Relaxed structures from a DFT study of the fcc Cu(111) / 7 atomic planes of hcp Ru(0001) / fcc Cu(111) junction

They can include metastable forms and reference structures, such as a clean host or a free molecule. Learned potentials proposed many of the starting structures, and made any amorphous part.

The stack (Cu128Ru84), relaxed in r2SCAN under constraints:
212
Lattice="9.2 0 0 -4.6 7.9674 0 0 0 47" pbc="T T F"
Cu 4.798 0.603 6.5
Cu 2.321 1.215 6.5
Cu -0.156 1.828 6.5
Cu 6.567 2.441 6.5
Cu 4.09 3.054 6.5
Cu 1.613 3.667 6.5
Cu -0.864 4.28 6.5
Cu 5.859 4.893 6.5
Cu 3.383 5.506 6.5
Cu 0.906 6.119 6.5
Cu -1.571 6.731 6.5
Cu -4.048 7.344 6.5
Cu 2.675 7.957 6.5
Cu 3.383 0.194 8.551
Cu 0.906 0.807 8.551
Cu 7.629 1.42 8.551
Cu 5.152 2.033 8.551
Cu 2.675 2.646 8.551
Cu 0.198 3.258 8.551
Cu 6.921 3.871 8.551
Cu 4.444 4.484 8.551
Cu 1.967 5.097 8.551
Cu -0.51 5.71 8.551
Cu -2.987 6.323 8.551
Cu 3.736 6.936 8.551
Cu 1.259 7.549 8.551
Cu 8.695 0.413 10.598
Cu 6.233 1.023 10.581
Cu 3.739 1.575 10.57
Cu 1.277 2.216 10.601
Cu -1.187 2.87 10.584
Cu 5.493 3.469 10.556
Cu 3.012 4.063 10.585
Cu 0.556 4.687 10.62
Cu -1.946 5.3 10.601
Cu 4.754 5.928 10.585
Cu 2.307 6.54 10.616
Cu -0.159 7.12 10.612
Cu -2.649 7.728 10.601
Cu 4.082 2.948 12.549
Cu 4.93 0.582 12.633
Cu 6.605 2.557 12.568
Cu 5.722 4.928 12.602
Cu 7.33 0.041 12.664
Cu 2.364 1.132 12.663
Cu -0.136 1.873 12.669
Cu 1.588 3.597 12.668
Cu -0.912 4.375 12.674
Cu 3.294 5.428 12.659
Cu 0.918 6.107 12.699
Cu -1.586 6.744 12.671
Cu -4.099 7.348 12.678
Cu 8.681 0.668 14.761
Cu 3.967 0.795 14.775
Cu 6.322 1.934 14.798
Cu 1.757 2.134 14.766
Cu -0.484 3.288 14.766
Cu 4.121 3.507 14.808
Cu -2.67 4.634 14.782
Cu 1.834 4.79 14.757
Cu -0.498 6.001 14.757
Cu 4.221 6.08 14.764
Cu -2.777 7.399 14.761
Cu 1.72 7.352 14.759
Ru 2.554 0.736 16.939
Ru 7.168 0.72 16.935
Ru 0.265 2.049 16.937
Ru 4.856 2.061 16.936
Ru 2.565 3.391 16.931
Ru 7.169 3.369 16.934
Ru 0.266 4.707 16.921
Ru 4.88 4.724 16.939
Ru -2.034 6.043 16.928
Ru 2.575 6.047 16.923
Ru 0.256 7.375 16.923
Ru 4.871 7.373 16.939
Ru 4.097 0.73 19.024
Ru 8.697 0.729 19.035
Ru 1.798 2.061 19.031
Ru 6.396 2.056 19.026
Ru -0.501 3.385 19.023
Ru 4.098 3.388 19.026
Ru 1.799 4.716 19.015
Ru 6.402 4.712 19.026
Ru -0.501 6.041 19.014
Ru 4.099 6.042 19.029
Ru -2.801 7.368 19.032
Ru 1.796 7.368 19.019
Ru 2.565 0.731 21.176
Ru 7.163 0.729 21.175
Ru 0.264 2.059 21.176
Ru 4.864 2.058 21.176
Ru 2.564 3.388 21.175
Ru 7.165 3.385 21.176
Ru 0.265 4.715 21.173
Ru 4.866 4.714 21.176
Ru -2.033 6.041 21.175
Ru 2.564 6.042 21.174
Ru 0.264 7.369 21.174
Ru 4.865 7.369 21.176
Ru 4.098 0.73 23.337
Ru 8.697 0.731 23.336
Ru 1.798 2.059 23.336
Ru 6.398 2.058 23.336
Ru -0.502 3.387 23.336
Ru 4.098 3.387 23.336
Ru 1.798 4.715 23.336
Ru 6.398 4.714 23.336
Ru -0.502 6.042 23.337
Ru 4.097 6.042 23.337
Ru -2.802 7.37 23.337
Ru 1.797 7.37 23.336
Ru 2.565 0.731 25.497
Ru 7.163 0.729 25.498
Ru 0.264 2.059 25.497
Ru 4.864 2.058 25.497
Ru 2.564 3.388 25.497
Ru 7.165 3.385 25.497
Ru 0.265 4.715 25.5
Ru 4.866 4.714 25.497
Ru -2.033 6.041 25.498
Ru 2.564 6.042 25.499
Ru 0.264 7.369 25.499
Ru 4.865 7.369 25.497
Ru 4.097 0.73 27.649
Ru 8.697 0.729 27.638
Ru 1.799 2.06 27.641
Ru 6.397 2.055 27.647
Ru -0.5 3.385 27.649
Ru 4.099 3.388 27.647
Ru 6.402 4.712 27.647
Ru 4.1 6.042 27.645
Ru -2.8 7.368 27.641
Ru 1.799 4.716 27.657
Ru -0.501 6.041 27.659
Ru 1.796 7.368 27.654
Ru 2.554 0.736 29.734
Ru 7.168 0.72 29.738
Ru 0.265 2.049 29.736
Ru 4.856 2.06 29.738
Ru 2.564 3.391 29.742
Ru 7.17 3.368 29.739
Ru 4.88 4.724 29.734
Ru -2.033 6.042 29.746
Ru 2.576 6.047 29.75
Ru 4.872 7.373 29.734
Ru 0.267 4.707 29.752
Ru 0.257 7.374 29.751
Cu 8.684 0.671 31.912
Cu 3.968 0.79 31.899
Cu 6.319 1.933 31.877
Cu 1.756 2.134 31.907
Cu -0.486 3.289 31.907
Cu 4.116 3.505 31.863
Cu -2.671 4.63 31.891
Cu 1.836 4.793 31.916
Cu -0.495 6 31.917
Cu 4.225 6.081 31.909
Cu -2.774 7.397 31.912
Cu 1.726 7.354 31.914
Cu 7.342 0.052 34.008
Cu 4.945 0.599 34.037
Cu 2.381 1.147 34.011
Cu -0.12 1.883 34.003
Cu 1.605 3.607 34.007
Cu -0.896 4.388 33.998
Cu 3.307 5.439 34.017
Cu 0.93 6.119 33.974
Cu -1.57 6.759 34.001
Cu -4.087 7.361 33.995
Cu 6.623 2.572 34.101
Cu 4.102 2.965 34.127
Cu 5.739 4.945 34.073
Cu 8.709 0.427 36.075
Cu 6.248 1.038 36.09
Cu 3.755 1.589 36.103
Cu 1.292 2.229 36.072
Cu -1.171 2.883 36.088
Cu 5.511 3.484 36.117
Cu 3.028 4.076 36.089
Cu 0.572 4.701 36.053
Cu -1.929 5.315 36.072
Cu 4.769 5.942 36.089
Cu 2.322 6.554 36.057
Cu -0.143 7.134 36.06
Cu -2.635 7.742 36.072
Cu 3.398 0.208 38.122
Cu 0.921 0.821 38.122
Cu 7.645 1.434 38.122
Cu 5.168 2.047 38.122
Cu 2.691 2.659 38.122
Cu 0.214 3.272 38.122
Cu 6.937 3.885 38.122
Cu 4.46 4.498 38.122
Cu 1.983 5.111 38.122
Cu -0.494 5.724 38.122
Cu -2.971 6.337 38.122
Cu 3.752 6.95 38.122
Cu 1.275 7.563 38.122
Cu 7.291 0.004 40.173
Cu 4.814 0.617 40.173
Cu 2.337 1.229 40.173
Cu -0.14 1.842 40.173
Cu 6.583 2.455 40.173
Cu 4.106 3.068 40.173
Cu 1.629 3.681 40.173
Cu -0.848 4.294 40.173
Cu 5.875 4.907 40.173
Cu 3.398 5.52 40.173
Cu 0.921 6.132 40.173
Cu -1.555 6.745 40.173
Cu -4.032 7.358 40.173

The stack (Cu129Ru84), relaxed in r2SCAN under constraints:
213
Lattice="9.2 0 0 -4.6 7.9674 0 0 0 47" pbc="T T F"
Cu 5.308 0.204 6.5
Cu 2.831 0.817 6.5
Cu 0.354 1.43 6.5
Cu 7.077 2.043 6.5
Cu 4.6 2.656 6.5
Cu 2.123 3.269 6.5
Cu -0.354 3.882 6.5
Cu 6.369 4.494 6.5
Cu 3.892 5.107 6.5
Cu 1.415 5.72 6.5
Cu -1.062 6.333 6.5
Cu -3.538 6.946 6.5
Cu 3.185 7.559 6.5
Cu 1.415 0.409 8.551
Cu 8.138 1.021 8.551
Cu 5.662 1.634 8.551
Cu 3.185 2.247 8.551
Cu 0.708 2.86 8.551
Cu -1.769 3.473 8.551
Cu 4.954 4.086 8.551
Cu 2.477 4.699 8.551
Cu 0 5.312 8.551
Cu -2.477 5.925 8.551
Cu 4.246 6.537 8.551
Cu 1.769 7.15 8.551
Cu -0.708 7.763 8.551
Cu 6.707 0.601 10.594
Cu 4.228 1.235 10.597
Cu 1.757 1.828 10.603
Cu -0.717 2.421 10.591
Cu 6.017 3.057 10.597
Cu 3.543 3.679 10.586
Cu 1.057 4.276 10.576
Cu -1.411 4.891 10.593
Cu 5.326 5.512 10.598
Cu 2.83 6.122 10.583
Cu 0.339 6.745 10.582
Cu -2.129 7.356 10.61
Cu 4.595 7.948 10.61
Cu 5.25 0.221 12.635
Cu 2.144 3.276 12.617
Cu -0.349 3.814 12.612
Cu 3.926 5.133 12.621
Cu 1.389 5.72 12.584
Cu -1.075 6.314 12.645
Cu 2.812 0.834 12.685
Cu 0.342 1.392 12.673
Cu 7.056 2.011 12.655
Cu 4.61 2.68 12.651
Cu 6.399 4.473 12.661
Cu -3.532 6.94 12.692
Cu 3.145 7.551 12.65
Cu 2.508 4.804 14.59
Cu -0.011 5.156 14.612
Cu 1.589 7.149 14.649
Cu 8.099 1.008 14.734
Cu 5.608 1.632 14.741
Cu 3.266 2.313 14.719
Cu 0.859 2.804 14.677
Cu -1.721 3.364 14.725
Cu 4.976 4.166 14.72
Cu -2.492 5.853 14.745
Cu 4.174 6.641 14.726
Cu -0.807 7.672 14.724
Cu 1.431 0.392 14.781
Ru 0.03 0.386 16.989
Ru 4.666 0.428 16.982
Ru 2.302 1.729 16.987
Ru 6.938 1.741 16.976
Ru 4.633 3.036 16.977
Ru -0.014 3.073 16.99
Ru -2.271 4.401 16.981
Ru 2.323 4.358 17.006
Ru 4.659 5.673 16.99
Ru 0.047 5.758 17.002
Ru 2.376 7.03 16.995
Ru -2.251 7.068 16.991
Ru 1.568 0.402 19.101
Ru 6.178 0.402 19.07
Ru -0.729 1.73 19.08
Ru 3.864 1.728 19.077
Ru 1.56 3.053 19.076
Ru 6.169 3.062 19.072
Ru -0.734 4.398 19.069
Ru 3.867 4.381 19.069
Ru -3.029 5.722 19.088
Ru 1.573 5.715 19.062
Ru 3.88 7.039 19.089
Ru -0.731 7.052 19.084
Ru 0.035 0.404 21.23
Ru 4.639 0.406 21.222
Ru 2.335 1.734 21.227
Ru 6.935 1.733 21.218
Ru 0.033 3.063 21.223
Ru 4.635 3.059 21.218
Ru -2.264 4.388 21.221
Ru 2.334 4.386 21.225
Ru 0.038 5.718 21.226
Ru 4.635 5.711 21.226
Ru -2.262 7.044 21.231
Ru 2.338 7.041 21.224
Ru 1.569 0.405 23.39
Ru 6.17 0.405 23.391
Ru -0.732 1.733 23.389
Ru 3.87 1.733 23.392
Ru 1.569 3.061 23.389
Ru 6.168 3.06 23.393
Ru -0.732 4.388 23.389
Ru 3.869 4.387 23.391
Ru -3.032 5.715 23.392
Ru 1.57 5.716 23.386
Ru -0.73 7.044 23.39
Ru 3.869 7.043 23.391
Ru 0.037 3.061 25.55
Ru 0.037 0.402 25.551
Ru 4.637 0.405 25.552
Ru 2.338 1.733 25.552
Ru 6.935 1.733 25.551
Ru 4.635 3.061 25.556
Ru -2.266 4.388 25.553
Ru 2.338 4.388 25.555
Ru 0.037 5.716 25.552
Ru 4.635 5.713 25.555
Ru -2.264 7.043 25.552
Ru 2.337 7.041 25.553
Ru 1.571 0.407 27.687
Ru 6.173 0.401 27.687
Ru -0.73 1.732 27.676
Ru 3.872 1.731 27.7
Ru 1.569 3.061 27.694
Ru 6.169 3.059 27.694
Ru -0.734 4.386 27.686
Ru 3.869 4.387 27.714
Ru -3.032 5.717 27.7
Ru 1.569 5.713 27.7
Ru -0.73 7.043 27.692
Ru 3.87 7.042 27.695
Ru 0.036 0.412 29.786
Ru 4.648 0.396 29.79
Ru 2.335 1.736 29.795
Ru 6.943 1.727 29.787
Ru 0.029 3.057 29.786
Ru 4.643 3.053 29.81
Ru -2.268 4.384 29.796
Ru 2.328 4.384 29.811
Ru 0.022 5.707 29.791
Ru 4.637 5.724 29.81
Ru 2.338 7.041 29.799
Ru -2.265 7.057 29.791
Cu 3.21 0.499 31.942
Cu -1.649 5.764 31.95
Cu 0.803 6.894 31.95
Cu 7.751 0.361 31.98
Cu 5.515 1.639 31.976
Cu 0.822 1.813 31.979
Cu -1.564 3.036 31.981
Cu 3.175 3.075 31.988
Cu 0.675 4.339 31.977
Cu 5.362 4.442 31.988
Cu 3.071 5.664 31.988
Cu -3.792 7.188 31.974
Cu 0.325 0.682 34.065
Cu 7.057 1.412 34.061
Cu 4.481 1.99 34.087
Cu 2.069 2.552 34.08
Cu -0.292 3.188 34.06
Cu 6.421 3.777 34.077
Cu 3.894 4.415 34.055
Cu 1.497 5.125 34.078
Cu -3.479 6.139 34.085
Cu 3.204 6.916 34.077
Cu 2.759 0.043 34.181
Cu -0.927 5.625 34.165
Cu 0.69 7.608 34.168
Cu -0.697 1.764 36.123
Cu 6.005 2.365 36.131
Cu 3.521 3.002 36.144
Cu 1.07 3.628 36.131
Cu -1.4 4.193 36.148
Cu 5.317 4.797 36.143
Cu 2.863 5.454 36.142
Cu 4.632 7.264 36.133
Cu 2.156 7.908 36.15
Cu 4.229 0.553 36.176
Cu 1.755 1.158 36.154
Cu 0.395 6.074 36.173
Cu -2.11 6.631 36.177
Cu 8.153 0.339 38.19
Cu 5.676 0.952 38.19
Cu 3.199 1.564 38.19
Cu 0.722 2.177 38.19
Cu 7.445 2.79 38.19
Cu 4.968 3.403 38.19
Cu 2.491 4.016 38.19
Cu 0.014 4.629 38.19
Cu -2.463 5.242 38.19
Cu 4.26 5.855 38.19
Cu 1.784 6.467 38.19
Cu -0.693 7.08 38.19
Cu -3.17 7.693 38.19
Cu 2.845 0.134 40.241
Cu 0.368 0.747 40.241
Cu 7.091 1.36 40.241
Cu 4.614 1.973 40.241
Cu 2.137 2.586 40.241
Cu -0.34 3.199 40.241
Cu 6.384 3.812 40.241
Cu 3.907 4.425 40.241
Cu 1.43 5.037 40.241
Cu -1.047 5.65 40.241
Cu -3.524 6.263 40.241
Cu 3.199 6.876 40.241
Cu 0.722 7.489 40.241

The stack (Cu129Ru84), relaxed in r2SCAN under constraints:
213
Lattice="9.2 0 0 -4.6 7.9674 0 0 0 47" pbc="T T F"
Cu 5.308 0.204 6.5
Cu 2.831 0.817 6.5
Cu 0.354 1.43 6.5
Cu 7.077 2.043 6.5
Cu 4.6 2.656 6.5
Cu 2.123 3.269 6.5
Cu -0.354 3.882 6.5
Cu 6.369 4.494 6.5
Cu 3.892 5.107 6.5
Cu 1.415 5.72 6.5
Cu -1.062 6.333 6.5
Cu -3.538 6.946 6.5
Cu 3.185 7.559 6.5
Cu 1.415 0.409 8.551
Cu 8.138 1.021 8.551
Cu 5.662 1.634 8.551
Cu 3.185 2.247 8.551
Cu 0.708 2.86 8.551
Cu -1.769 3.473 8.551
Cu 4.954 4.086 8.551
Cu 2.477 4.699 8.551
Cu 0 5.312 8.551
Cu -2.477 5.925 8.551
Cu 4.246 6.537 8.551
Cu 1.769 7.15 8.551
Cu -0.708 7.763 8.551
Cu 0.007 0.001 10.583
Cu 6.721 0.612 10.587
Cu 4.247 1.213 10.588
Cu 1.774 1.833 10.596
Cu -0.704 2.446 10.597
Cu 6.004 3.057 10.587
Cu 3.529 3.676 10.597
Cu 1.057 4.283 10.618
Cu -1.424 4.888 10.597
Cu 5.291 5.515 10.583
Cu 2.822 6.129 10.596
Cu 0.348 6.728 10.597
Cu -2.126 7.335 10.583
Cu 5.33 0.209 12.635
Cu 2.848 0.762 12.621
Cu 0.378 1.436 12.647
Cu 7.048 2.058 12.632
Cu 4.587 2.621 12.635
Cu 6.309 4.492 12.621
Cu 3.86 5.121 12.647
Cu -1.072 6.295 12.647
Cu -3.544 6.939 12.628
Cu 3.209 7.597 12.621
Cu 2.128 3.251 12.674
Cu -0.377 3.87 12.674
Cu 1.412 5.731 12.674
Cu 1.456 0.357 14.701
Cu 8.135 1.194 14.652
Cu 3.198 2.055 14.66
Cu 0.674 2.888 14.731
Cu -1.95 3.535 14.66
Cu 4.782 3.996 14.654
Cu 2.447 4.647 14.731
Cu 0.037 5.301 14.73
Cu -2.545 5.893 14.701
Cu 4.251 6.593 14.701
Cu 1.909 7.246 14.66
Cu -0.562 7.653 14.653
Ru 5.658 1.623 16.838
Ru 7.951 0.245 16.929
Ru 3.32 0.328 16.931
Ru 1.066 1.614 16.939
Ru -1.206 2.914 16.931
Ru 3.372 3.001 16.932
Ru 5.706 4.296 16.93
Ru -1.254 5.607 16.938
Ru 3.364 5.617 16.938
Ru -3.542 6.935 16.929
Ru 1.009 6.922 16.934
Ru 1.057 4.28 16.951
Ru 0.288 0.295 19.024
Ru 4.89 0.306 18.981
Ru 2.593 1.637 19.023
Ru 7.184 1.616 18.98
Ru 4.901 2.947 18.979
Ru 0.295 2.952 19.047
Ru -1.998 4.272 19.023
Ru 2.59 4.281 19.047
Ru 0.291 5.605 19.047
Ru 4.894 5.604 19.025
Ru -2.007 6.939 19.025
Ru 2.581 6.93 19.023
Ru 3.362 0.3 21.161
Ru 7.954 0.297 21.161
Ru 1.06 1.622 21.169
Ru 5.659 1.624 21.157
Ru -1.245 2.944 21.166
Ru 3.366 2.953 21.168
Ru 1.058 4.28 21.178
Ru 5.659 4.274 21.161
Ru -1.245 5.607 21.168
Ru 3.36 5.61 21.168
Ru -3.542 6.935 21.162
Ru 1.053 6.942 21.168
Ru 0.29 0.295 23.329
Ru 4.892 0.298 23.325
Ru 2.591 1.624 23.327
Ru 7.191 1.624 23.324
Ru 0.289 2.951 23.328
Ru 4.893 2.951 23.325
Ru -2.009 4.279 23.326
Ru 2.593 4.28 23.333
Ru 0.291 5.609 23.328
Ru 4.893 5.607 23.334
Ru -2.009 6.936 23.33
Ru 2.592 6.937 23.33
Ru 3.359 0.297 25.483
Ru 7.96 0.295 25.496
Ru 1.056 1.624 25.491
Ru 5.66 1.625 25.493
Ru -1.242 2.951 25.499
Ru 3.356 2.954 25.49
Ru 1.057 4.282 25.494
Ru 5.657 4.277 25.496
Ru -1.241 5.606 25.492
Ru 3.358 5.607 25.49
Ru -3.542 6.931 25.49
Ru 1.061 6.938 25.49
Ru 0.303 0.29 27.637
Ru 4.889 0.299 27.624
Ru 2.589 1.619 27.621
Ru 7.194 1.622 27.645
Ru 4.883 2.944 27.64
Ru 0.292 2.954 27.643
Ru -2.009 4.279 27.644
Ru 2.585 4.279 27.649
Ru 0.291 5.62 27.638
Ru 4.895 5.601 27.649
Ru -2.003 6.937 27.621
Ru 2.596 6.939 27.651
Ru 3.357 0.298 29.724
Ru 7.997 0.305 29.732
Ru 1.043 1.62 29.733
Ru 5.665 1.635 29.735
Ru 3.305 2.943 29.726
Ru -1.242 2.953 29.744
Ru 5.652 4.239 29.733
Ru 1.027 4.307 29.729
Ru -1.232 5.603 29.733
Ru 3.361 5.602 29.703
Ru -3.508 6.892 29.727
Ru 1.081 6.986 29.725
Cu 7.075 0.074 32.04
Cu 4.73 0.703 31.959
Cu 2.326 1.342 31.956
Cu -0.241 1.949 31.981
Cu 6.541 2.623 31.98
Cu 4.192 3.256 32.031
Cu 1.704 3.695 32.048
Cu -0.871 4.364 31.982
Cu 5.838 5.188 32.037
Cu 0.837 6.094 32.033
Cu -1.629 6.891 31.954
Cu -4.212 7.573 32.021
Cu 3.332 5.652 32.162
Cu 3.695 1.769 34.036
Cu -0.193 7.276 34.037
Cu -2.675 7.886 34.033
Cu 8.601 0.541 34.078
Cu 6.141 1.179 34.059
Cu 1.211 2.329 34.059
Cu -1.255 2.983 34.064
Cu 5.5 3.64 34.081
Cu 3.009 4.192 34.121
Cu 0.531 4.776 34.083
Cu -1.922 5.448 34.055
Cu 4.771 6.081 34.117
Cu 2.247 6.664 34.121
Cu 3.345 0.331 36.102
Cu 0.863 0.927 36.114
Cu 7.58 1.561 36.123
Cu 5.105 2.182 36.116
Cu 2.631 2.766 36.124
Cu 0.162 3.38 36.124
Cu -2.303 4.015 36.123
Cu 4.414 4.625 36.138
Cu 1.931 5.227 36.139
Cu -0.531 5.848 36.115
Cu -3.006 6.46 36.122
Cu 3.694 7.075 36.138
Cu 1.211 7.7 36.125
Cu 7.243 0.133 38.166
Cu 4.766 0.746 38.166
Cu 2.289 1.359 38.166
Cu -0.188 1.972 38.166
Cu 6.535 2.584 38.166
Cu 4.058 3.197 38.166
Cu 1.581 3.81 38.166
Cu -0.896 4.423 38.166
Cu 5.827 5.036 38.166
Cu 3.35 5.649 38.166
Cu 0.873 6.262 38.166
Cu -1.604 6.875 38.166
Cu -4.081 7.487 38.166
Cu 8.658 0.542 40.217
Cu 6.181 1.154 40.217
Cu 3.704 1.767 40.217
Cu 1.227 2.38 40.217
Cu -1.25 2.993 40.217
Cu 5.473 3.606 40.217
Cu 2.996 4.219 40.217
Cu 0.519 4.832 40.217
Cu -1.957 5.445 40.217
Cu 4.766 6.057 40.217
Cu 2.289 6.67 40.217
Cu -0.188 7.283 40.217
Cu -2.665 7.896 40.217

One of the parted halves (Cu65Ru84), relaxed in r2SCAN with the first 26 atoms held:
149
Lattice="9.2 0 0 -4.6 7.9674 0 0 0 47" pbc="T T F"
Cu 5.308 0.204 6.5
Cu 2.831 0.817 6.5
Cu 0.354 1.43 6.5
Cu 7.077 2.043 6.5
Cu 4.6 2.656 6.5
Cu 2.123 3.269 6.5
Cu -0.354 3.882 6.5
Cu 6.369 4.494 6.5
Cu 3.892 5.107 6.5
Cu 1.415 5.72 6.5
Cu -1.062 6.333 6.5
Cu -3.538 6.946 6.5
Cu 3.185 7.559 6.5
Cu 1.415 0.409 8.551
Cu 8.138 1.021 8.551
Cu 5.662 1.634 8.551
Cu 3.185 2.247 8.551
Cu 0.708 2.86 8.551
Cu -1.769 3.473 8.551
Cu 4.954 4.086 8.551
Cu 2.477 4.699 8.551
Cu 0 5.312 8.551
Cu -2.477 5.925 8.551
Cu 4.246 6.537 8.551
Cu 1.769 7.15 8.551
Cu -0.708 7.763 8.551
Cu 9.181 0.005 10.595
Cu 6.707 0.626 10.601
Cu 4.231 1.211 10.595
Cu 1.762 1.822 10.595
Cu -0.703 2.457 10.596
Cu 6.015 3.066 10.582
Cu 3.532 3.669 10.58
Cu 1.071 4.29 10.601
Cu -1.402 4.901 10.593
Cu 5.298 5.517 10.58
Cu 2.816 6.143 10.59
Cu 0.348 6.742 10.61
Cu -2.135 7.339 10.603
Cu 7.098 2.087 12.642
Cu 4.608 2.641 12.602
Cu 2.128 3.221 12.636
Cu 6.38 4.528 12.6
Cu 3.853 5.111 12.595
Cu -3.599 6.959 12.637
Cu 5.293 0.219 12.677
Cu 2.806 0.782 12.665
Cu 0.339 1.432 12.662
Cu -0.322 3.894 12.664
Cu 1.41 5.724 12.672
Cu -1.07 6.337 12.675
Cu 3.141 7.595 12.659
Cu 4.953 4.111 14.557
Cu 1.344 0.41 14.748
Cu 5.786 1.708 14.688
Cu 3.304 2.158 14.686
Cu -1.752 3.638 14.695
Cu 2.449 4.544 14.673
Cu -0.028 5.345 14.746
Cu -2.607 6.036 14.68
Cu 4.07 6.492 14.679
Cu 1.72 7.118 14.746
Cu 8.13 1.07 14.753
Cu 0.728 2.819 14.752
Cu -0.688 7.769 14.751
Ru 2.615 0.084 16.985
Ru 7.21 0.075 16.987
Ru 0.308 1.412 16.993
Ru 4.867 1.393 16.988
Ru 7.182 2.688 16.992
Ru 2.572 2.78 16.992
Ru 0.293 4.07 16.987
Ru 4.9 4.062 17.016
Ru -1.966 5.364 16.991
Ru 2.61 5.436 16.991
Ru 0.305 6.723 16.979
Ru 4.961 6.727 16.994
Ru 1.071 0.087 19.096
Ru 5.671 0.083 19.075
Ru 3.36 1.415 19.08
Ru 7.974 1.408 19.097
Ru 1.066 2.737 19.098
Ru 5.666 2.733 19.071
Ru -1.229 4.054 19.083
Ru 3.367 4.072 19.07
Ru 1.071 5.393 19.075
Ru 5.677 5.392 19.069
Ru -1.23 6.719 19.074
Ru 3.38 6.729 19.08
Ru 2.605 0.082 21.226
Ru 7.203 0.081 21.227
Ru 0.304 1.411 21.236
Ru 4.901 1.41 21.224
Ru 2.604 2.742 21.23
Ru 7.2 2.737 21.23
Ru 0.304 4.068 21.228
Ru 4.904 4.066 21.23
Ru -1.995 5.392 21.225
Ru 2.606 5.396 21.225
Ru 0.304 6.722 21.22
Ru 4.907 6.72 21.229
Ru 1.071 0.082 23.397
Ru 5.669 0.082 23.398
Ru 3.37 1.41 23.397
Ru 7.969 1.41 23.397
Ru 1.07 2.739 23.397
Ru 5.669 2.738 23.394
Ru -1.23 4.067 23.397
Ru 3.37 4.067 23.393
Ru 1.07 5.395 23.398
Ru 5.671 5.394 23.393
Ru -1.229 6.722 23.398
Ru 3.37 6.722 23.397
Ru 2.602 0.083 25.553
Ru 7.202 0.083 25.553
Ru 0.302 1.411 25.553
Ru 4.902 1.411 25.552
Ru 2.603 2.739 25.552
Ru 7.202 2.739 25.552
Ru 0.302 4.067 25.553
Ru 4.902 4.067 25.553
Ru -1.998 5.394 25.552
Ru 2.603 5.395 25.552
Ru 0.302 6.723 25.553
Ru 4.903 6.722 25.552
Ru 1.065 0.083 27.707
Ru 5.665 0.083 27.707
Ru 3.365 1.411 27.707
Ru 7.965 1.411 27.707
Ru 1.065 2.739 27.706
Ru 5.665 2.739 27.706
Ru -1.235 4.067 27.708
Ru 3.365 4.067 27.706
Ru 1.066 5.395 27.707
Ru 5.665 5.395 27.706
Ru -1.235 6.722 27.707
Ru 3.365 6.723 27.708
Ru 2.597 0.083 29.779
Ru 7.198 0.084 29.779
Ru 0.298 1.411 29.779
Ru 4.897 1.412 29.779
Ru 2.599 2.739 29.779
Ru 7.198 2.74 29.779
Ru 0.298 4.067 29.779
Ru 4.898 4.067 29.781
Ru -2.002 5.394 29.779
Ru 2.598 5.395 29.78
Ru 0.298 6.723 29.78
Ru 4.897 6.723 29.779

One of the parted halves (Cu65), relaxed in r2SCAN with the first 26 atoms held:
65
Lattice="9.2 0 0 -4.6 7.9674 0 0 0 47" pbc="T T F"
Cu 8.726 0.458 38.224
Cu 6.249 1.07 38.224
Cu 3.772 1.683 38.224
Cu 1.295 2.296 38.224
Cu -1.182 2.909 38.224
Cu 5.541 3.522 38.224
Cu 3.064 4.135 38.224
Cu 0.587 4.748 38.224
Cu -1.89 5.361 38.224
Cu 4.833 5.973 38.224
Cu 2.356 6.586 38.224
Cu -0.121 7.199 38.224
Cu -2.598 7.812 38.224
Cu 7.31 0.049 40.275
Cu 4.833 0.662 40.275
Cu 2.356 1.275 40.275
Cu -0.121 1.888 40.275
Cu 6.602 2.5 40.275
Cu 4.126 3.113 40.275
Cu 1.649 3.726 40.275
Cu -0.828 4.339 40.275
Cu 5.895 4.952 40.275
Cu 3.418 5.565 40.275
Cu 0.941 6.178 40.275
Cu -1.536 6.791 40.275
Cu -4.013 7.403 40.275
Cu 8.731 0.446 32.113
Cu 6.254 1.06 32.112
Cu 3.779 1.674 32.114
Cu 1.3 2.286 32.115
Cu -1.176 2.898 32.114
Cu 5.548 3.512 32.113
Cu 3.072 4.125 32.115
Cu 0.592 4.737 32.114
Cu -1.882 5.351 32.114
Cu 4.841 5.963 32.114
Cu 2.362 6.575 32.113
Cu -0.113 7.189 32.114
Cu -2.59 7.802 32.114
Cu 7.315 0.039 34.137
Cu 4.839 0.652 34.138
Cu 2.363 1.265 34.139
Cu -0.114 1.877 34.139
Cu 6.608 2.49 34.139
Cu 4.132 3.104 34.14
Cu 1.654 3.717 34.138
Cu -0.823 4.328 34.139
Cu 5.901 4.942 34.139
Cu 3.424 5.556 34.139
Cu 0.946 6.169 34.139
Cu -1.531 6.781 34.138
Cu -4.008 7.394 34.138
Cu 3.421 0.249 36.182
Cu 0.943 0.861 36.182
Cu 7.667 1.474 36.182
Cu 5.19 2.087 36.183
Cu 2.713 2.7 36.182
Cu 0.235 3.312 36.182
Cu -2.241 3.926 36.182
Cu 4.482 4.538 36.183
Cu 2.004 5.151 36.181
Cu -0.473 5.764 36.182
Cu -2.949 6.377 36.182
Cu 3.774 6.99 36.182
Cu 1.297 7.603 36.182
